Relaxed structures from a DFT study of gaseous GaF3(C2H4); name: (ethylene)trifluorogallium

They can include metastable forms and fragments. An ion may have rearranged or come apart. Learned potentials proposed many of the starting structures.

The neutral form of GaF3(C2H4) (2 C, 3 F, 1 Ga and 4 H atoms, singlet), relaxed in ωB97X-D3(BJ):
10
pbc="F F F"
Ga -0.381 1.297 0.102
F -1.648 1.198 -1.104
F -0.858 1.366 1.786
F 1.109 2.108 -0.336
C -0.12 -1.151 0.427
C 0.714 -0.828 -0.572
H -1.165 -1.378 0.236
H 0.221 -1.213 1.455
H 0.367 -0.785 -1.601
H 1.762 -0.614 -0.392

The cation of GaF3(C2H4) (2 C, 3 F, 1 Ga and 4 H atoms, charge +1, doublet), relaxed in ωB97X-D3(BJ):
10
pbc="F F F"
Ga -1.188 1.453 -0.973
F -1.969 2.655 -1.886
F -1.719 0.506 0.389
F 0.455 0.851 -1.212
C 1.223 -0.816 0.112
C 0.217 -0.963 1.086
H 2.073 -0.165 0.287
H 1.235 -1.442 -0.773
H -0.539 -1.734 0.993
H 0.21 -0.344 1.977

The anion of GaF3(C2H4) (2 C, 3 F, 1 Ga and 4 H atoms, charge -1, doublet), relaxed in ωB97X-D3(BJ):
10
pbc="F F F"
Ga 0.777 0.913 -0.467
F -0.16 1.473 -1.914
F 1.456 2.398 0.328
F 2.187 -0.056 -1.063
C -0.931 -1.318 0.115
C -0.375 -0.148 0.803
H -0.311 -2.195 -0.042
H -1.773 -1.196 -0.559
H -1.145 0.544 1.157
H 0.275 -0.416 1.642

The neutral form of GaF2(C2H4) (2 C, 2 F, 1 Ga and 4 H atoms, doublet), relaxed in ωB97X-D3(BJ):
9
pbc="F F F"
Ga 1.35 0.055 -0.096
F 2.267 -1.388 0.292
F 2.181 1.519 0.391
C -0.507 0.024 -0.729
C -1.159 -0.08 0.587
H -0.719 0.952 -1.26
H -0.657 -0.843 -1.372
H -1.405 0.809 1.155
H -1.352 -1.048 1.033

The cation of GaF2(C2H4) (2 C, 2 F, 1 Ga and 4 H atoms, charge +1, singlet), relaxed in ωB97X-D3(BJ):
9
pbc="F F F"
Ga 0.561 0.158 -1.227
F 0.332 1.755 -1.772
F 1.27 -1.307 -1.731
C 0.23 0.116 1.05
C -0.926 -0.31 0.473
H 0.997 -0.596 1.354
H 0.375 1.166 1.3
H -1.108 -1.371 0.302
H -1.731 0.39 0.251

The anion of GaF2(C2H4) (2 C, 2 F, 1 Ga and 4 H atoms, charge -1, singlet), relaxed in ωB97X-D3(BJ):
9
pbc="F F F"
Ga 2.708 -1.618 0.7
F 0.97 -1.737 1.411
F 2.325 -0.3 -0.587
C -0.694 0.944 -0.738
C -1.314 0.28 0.229
H -1.21 1.693 -1.336
H 0.354 0.743 -0.95
H -0.776 -0.466 0.811
H -2.363 0.461 0.46
